Relaxed crystal structures

Sr8Sb4OF2 (I4/mmm), relaxed in r2SCAN+rVV10:
{"group": "I4/mmm", "cell": {"a": 4.912, "c": 35.751}, "sites": [["Sr", "4c", 0, 0.5, 0], ["Sr", "4d", 0, 0.5, 0.25], ["Sr", "4e", 0, 0, 0.0828], ["Sr", "4e", 0, 0, 0.3407], ["Sb", "4e", 0, 0, 0.1781], ["Sb", "4e", 0, 0, 0.4333], ["O", "2a", 0, 0, 0], ["F", "4e", 0, 0, 0.2715]]}

Sr8Sb4OF2 (I4/mmm), relaxed in r2SCAN+rVV10:
{"group": "I4/mmm", "cell": {"a": 4.829, "c": 41.009}, "sites": [["Sr", "4c", 0, 0.5, 0], ["Sr", "4e", 0, 0, 0.0723], ["Sr", "4e", 0, 0, 0.3588], ["Sr", "4e", 0, 0, 0.2274], ["Sb", "4e", 0, 0, 0.1532], ["Sb", "4e", 0, 0, 0.4409], ["O", "2a", 0, 0, 0], ["F", "4d", 0, 0.5, 0.25]]}
